Relaxed structures from a DFT study of one Mo atom on free-standing monolayer 1T-HfSe2 with one Se vacancy in the upper face

They can include metastable forms and reference structures, such as a clean host or a free molecule. Learned potentials proposed many of the starting structures, and made any amorphous part.

A slab (Hf16MoSe31, net moment 2 μB), relaxed in r2SCAN+rVV10:
48
Lattice="15.019 0 0 -7.5095 13.0068 0 0 0 17" pbc="T T F"
Se -0.002 2.339 6.631
Se 3.843 2.229 7.039
Se 11.171 2.229 7.039
Se -5.63 11.862 6.971
Se 5.625 11.862 6.97
Se -1.903 5.47 7.11
Se 1.898 5.47 7.11
Se 7.507 8.564 7.098
Se 7.507 2.156 7.212
Se 5.661 5.428 7.187
Se 9.352 5.428 7.187
Se -3.782 8.64 7.171
Se 3.777 8.64 7.172
Se -0.002 8.7 7.18
Se -1.871 11.946 7.169
Se 1.867 11.946 7.169
Hf 1.692 1.13 8.31
Hf 13.322 1.13 8.308
Hf 7.507 10.73 8.433
Hf -0.003 4.218 8.552
Hf 3.729 4.293 8.62
Hf 11.285 4.294 8.619
Hf -3.776 10.86 8.648
Hf 3.771 10.86 8.649
Hf 5.576 1.103 8.731
Hf 9.439 1.104 8.731
Hf -1.855 7.573 8.717
Hf 1.851 7.572 8.717
Hf 7.507 4.322 8.777
Hf 5.591 7.564 8.776
Hf 9.423 7.564 8.776
Hf -0.002 10.859 8.761
Se 3.475 0.061 10.114
Se 11.54 0.061 10.114
Se -1.83 3.169 10.177
Se 1.825 3.168 10.177
Se -0.002 6.418 10.215
Se -1.926 9.784 10.249
Se 1.921 9.784 10.249
Se 5.722 9.85 10.189
Se 9.292 9.85 10.189
Se 7.507 0.032 10.278
Se 5.575 3.252 10.286
Se 9.44 3.252 10.286
Se 3.731 6.465 10.272
Se 7.507 6.5 10.315
Se 11.284 6.465 10.271
Mo -0.004 1.428 10.369

A slab (Hf16MoSe31), relaxed in r2SCAN+rVV10:
48
Lattice="15.019 0 0 -7.5095 13.0068 0 0 0 17" pbc="T T F"
Se 5.511 11.831 6.631
Se 0.076 2.198 6.969
Se 11.19 2.21 7.041
Se 7.527 8.556 7.044
Se -5.551 11.943 6.971
Se 3.872 2.215 7.099
Se 3.75 8.619 7.112
Se 1.847 11.913 7.111
Se 7.511 2.185 7.188
Se -1.877 5.41 7.171
Se 1.942 5.408 7.172
Se 5.666 5.383 7.189
Se 9.422 5.42 7.214
Se -3.745 8.646 7.171
Se 0 8.651 7.18
Se -1.839 11.953 7.172
Hf 13.219 0.899 8.309
Hf 7.405 10.97 8.312
Hf 1.995 1.132 8.434
Hf 3.883 10.893 8.547
Hf 9.459 1.079 8.622
Hf 0.018 4.304 8.649
Hf 5.683 7.624 8.625
Hf -3.758 10.839 8.649
Hf 11.299 4.271 8.733
Hf 1.901 7.612 8.719
Hf 9.367 7.619 8.734
Hf 0.049 10.818 8.719
Hf 5.696 1.056 8.776
Hf 7.547 4.338 8.777
Hf 3.782 4.376 8.777
Hf -1.872 7.57 8.763
Se 13.254 2.973 10.114
Se 9.222 9.958 10.117
Se 3.651 0.026 10.19
Se 1.866 3.118 10.19
Se 1.976 9.792 10.215
Se 5.703 9.839 10.181
Se 3.878 12.997 10.178
Se 5.66 3.247 10.315
Se 9.439 3.198 10.288
Se 0.024 6.443 10.251
Se 3.802 6.535 10.273
Se 7.508 6.544 10.289
Se 11.263 6.481 10.281
Se -1.9 9.776 10.251
Se 0.069 13.002 10.272
Mo 6.303 12.293 10.369

A slab (Hf16MoSe31), relaxed in r2SCAN+rVV10:
48
Lattice="15.019 0 0 -7.5095 13.0068 0 0 0 17" pbc="T T F"
Se -0.001 2.309 6.631
Se 3.843 2.2 7.044
Se 11.171 2.2 7.041
Se -5.629 11.832 6.971
Se 5.625 11.831 6.969
Se -1.904 5.44 7.111
Se 1.901 5.439 7.112
Se 7.507 8.536 7.1
Se 7.507 2.127 7.215
Se 5.661 5.398 7.189
Se 9.353 5.399 7.188
Se -3.781 8.612 7.172
Se 3.778 8.611 7.173
Se -0.002 8.671 7.181
Se -1.87 11.917 7.171
Se 1.866 11.917 7.172
Hf 1.692 1.099 8.311
Hf 13.321 1.099 8.309
Hf 7.507 10.703 8.435
Hf -0.002 4.187 8.548
Hf 3.728 4.263 8.625
Hf 11.285 4.265 8.622
Hf -3.775 10.831 8.65
Hf 3.772 10.829 8.649
Hf 5.575 1.075 8.735
Hf 9.441 1.075 8.733
Hf -1.854 7.545 8.719
Hf 1.849 7.544 8.719
Hf 7.507 4.292 8.778
Hf 5.592 7.534 8.777
Hf 9.423 7.535 8.777
Hf -0.002 10.832 8.764
Se 3.476 0.031 10.117
Se 11.542 0.032 10.115
Se 1.821 3.138 10.181
Se 13.192 3.14 10.178
Se -0.003 6.389 10.216
Se 5.722 9.821 10.191
Se 9.293 9.821 10.191
Se 7.508 0.002 10.281
Se 5.576 3.222 10.289
Se 9.44 3.223 10.288
Se 3.731 6.436 10.273
Se 11.283 6.436 10.272
Se 7.508 6.472 10.316
Se -1.926 9.754 10.251
Se 1.922 9.754 10.251
Mo -0.005 1.391 10.369

A slab (Hf16MoSe31), relaxed in r2SCAN+rVV10:
48
Lattice="15.019 0 0 -7.5095 13.0068 0 0 0 17" pbc="T T F"
Mo 15.016 0.001 6.725
Se -0.001 2.444 6.87
Se -5.397 11.787 6.872
Se 5.391 11.786 6.869
Se 3.843 2.221 6.991
Se 11.172 2.221 6.991
Se 7.508 8.568 6.991
Se 7.507 2.176 7.124
Se 5.635 5.418 7.124
Se 9.379 5.417 7.125
Se -1.895 5.462 7.122
Se 1.889 5.462 7.122
Se -3.728 8.64 7.122
Se 3.725 8.639 7.121
Se -1.838 11.915 7.122
Se 1.831 11.917 7.121
Se -0.003 8.672 7.173
Hf 1.967 1.139 8.366
Hf 13.047 1.137 8.366
Hf 7.506 10.734 8.366
Hf 5.645 1.068 8.674
Hf 9.369 1.069 8.674
Hf 7.51 4.335 8.72
Hf 0.001 4.369 8.687
Hf 3.749 4.359 8.674
Hf 11.271 4.358 8.675
Hf -1.881 7.588 8.715
Hf 1.876 7.59 8.714
Hf 5.608 7.582 8.674
Hf 9.405 7.582 8.674
Hf -3.73 10.824 8.688
Hf -0.001 10.841 8.714
Hf 3.727 10.825 8.684
Se 3.625 0.047 10.135
Se 11.391 0.045 10.135
Se 1.849 3.12 10.136
Se 13.165 3.119 10.134
Se 5.732 9.846 10.135
Se 9.281 9.846 10.135
Se 5.609 3.241 10.234
Se 9.405 3.241 10.235
Se 7.508 6.529 10.235
Se 7.507 0.021 10.252
Se -0.001 6.486 10.274
Se 3.77 6.495 10.251
Se 11.246 6.495 10.252
Se -1.896 9.766 10.275
Se 1.892 9.766 10.273

A slab (Hf16MoSe31), relaxed in r2SCAN+rVV10:
48
Lattice="15.019 0 0 -7.5095 13.0068 0 0 0 17" pbc="T T F"
Se -0.083 2.296 6.796
Se 3.985 2.28 6.811
Se 7.528 8.416 6.811
Se 5.48 11.931 6.795
Se 1.903 5.438 6.943
Se 3.751 8.64 6.943
Se 7.593 2.146 7.041
Se 5.698 5.382 6.963
Se 9.447 5.357 7.042
Se -1.924 5.46 7.017
Se -3.739 8.71 7.044
Se -0.04 8.694 7.028
Se -1.903 11.889 7.044
Se 1.819 11.942 7.017
Se 11.353 2.117 7.074
Se -5.679 11.95 7.153
Hf 1.926 1.393 8.142
Hf 7.266 10.642 8.142
Hf 13.367 0.954 8.524
Hf 5.628 1.091 8.53
Hf 0.008 4.395 8.482
Hf 3.821 4.376 8.505
Hf 5.631 7.51 8.504
Hf 1.851 7.603 8.492
Hf 9.379 7.587 8.53
Hf 3.708 10.802 8.482
Hf 9.461 1.065 8.61
Hf 7.581 4.294 8.595
Hf 11.317 4.28 8.61
Hf -1.913 7.592 8.609
Hf -0.022 10.867 8.609
Hf -3.753 10.838 8.693
Mo -6.379 12.354 9.671
Se 3.644 0.139 10.03
Se 1.881 3.247 9.99
Se 5.638 9.754 9.99
Se 9.211 9.781 10.03
Se 7.518 0.01 10.144
Se -1.749 3.139 10.072
Se 5.629 3.252 10.1
Se 0.029 6.495 10.093
Se 3.761 6.5 10.07
Se 7.507 6.506 10.1
Se 11.26 6.491 10.144
Se 1.899 9.734 10.093
Se 3.916 12.952 10.072
Se 9.42 3.232 10.179
Se -1.889 9.761 10.205

A slab (Hf16MoSe31, net moment 2 μB), relaxed in r2SCAN+rVV10:
48
Lattice="15.019 0 0 -7.5095 13.0068 0 0 0 17" pbc="T T F"
Se 0.793 2.517 6.443
Se 10.642 2.351 6.756
Se -1.853 5.437 6.971
Se 2.122 5.568 7.101
Se 4.059 2.318 7.17
Se 9.313 5.476 7.198
Se 7.525 8.584 7.217
Se -3.777 8.709 7.162
Se 0.078 8.746 7.192
Se 5.666 11.755 7.198
Se -5.746 12.043 7.168
Se 7.413 2.235 7.322
Se 5.734 5.506 7.316
Se -1.843 11.994 7.268
Se 3.811 8.735 7.373
Se 2.027 12.008 7.431
Mo -0.345 0.817 7.766
Hf 11.916 0.714 8.184
Hf 0.152 4.194 8.3
Hf 11.293 4.222 8.44
Hf 2.192 1.279 8.612
Hf -1.83 7.522 8.598
Hf 7.58 10.627 8.66
Hf -3.723 10.886 8.73
Hf 3.849 4.407 8.836
Hf 1.825 7.512 8.788
Hf 9.52 7.531 8.814
Hf -0.053 10.861 8.821
Hf 7.549 4.37 8.938
Hf 5.659 7.54 8.945
Hf 9.038 1.149 9.021
Hf 5.64 1.157 8.965
Hf 3.634 10.631 9.124
Se 13.379 2.52 9.326
Se -0.036 6.305 10.138
Se 1.843 3.313 10.193
Se -3.626 6.349 10.197
Se 9.566 3.347 10.339
Se -1.925 9.694 10.256
Se -5.607 9.797 10.293
Se 3.751 6.542 10.442
Se 5.779 9.869 10.427
Se -3.856 12.999 10.368
Se 5.646 3.342 10.485
Se 7.605 6.563 10.452
Se 1.742 9.653 10.487
Se 3.605 12.981 10.474
Se -0.131 12.909 10.557
